Relaxed crystal structures

Ba3TiTe5 (P63/mcm), relaxed in PBE:
{"group": "P6_3/mcm", "cell": {"a": 10.342, "c": 6.6}, "sites": [["Ba", "6g", 0.3772, 0, 0.25], ["Ti", "2b", 0, 0, 0], ["Te", "4d", "1/3", "2/3", 0], ["Te", "6g", 0.7692, 0, 0.25]]}

La3CrAs5 (P63/mcm), relaxed in PBE:
{"group": "P6_3/mcm", "cell": {"a": 8.994, "c": 5.916}, "sites": [["La", "6g", 0.3775, 0, 0.25], ["Cr", "2b", 0, 0, 0], ["As", "4d", "1/3", "2/3", 0], ["As", "6g", 0.7638, 0, 0.25]]}

Ba3ZrTe5 (P63/mcm), relaxed in PBE:
{"group": "P6_3/mcm", "cell": {"a": 10.183, "c": 6.978}, "sites": [["Ba", "6g", 0.3909, 0, 0.25], ["Zr", "2b", 0, 0, 0], ["Te", "4d", "1/3", "2/3", 0], ["Te", "6g", 0.7626, 0, 0.25]]}

Ba3LaTe5 (P63/mcm), relaxed in PBE:
{"group": "P6_3/mcm", "cell": {"a": 10.325, "c": 7.354}, "sites": [["Ba", "6g", 0.3933, 0, 0.25], ["La", "2b", 0, 0, 0], ["Te", "4d", "1/3", "2/3", 0], ["Te", "6g", 0.7457, 0, 0.25]]}

CaLa3Sb2Te3 (P63/mcm), relaxed in PBE:
{"group": "P6_3/mcm", "cell": {"a": 9.74, "c": 6.691}, "sites": [["La", "6g", 0.3873, 0, 0.25], ["Ca", "2b", 0, 0, 0], ["Sb", "4d", "1/3", "2/3", 0], ["Te", "6g", 0.7339, 0, 0.25]]}
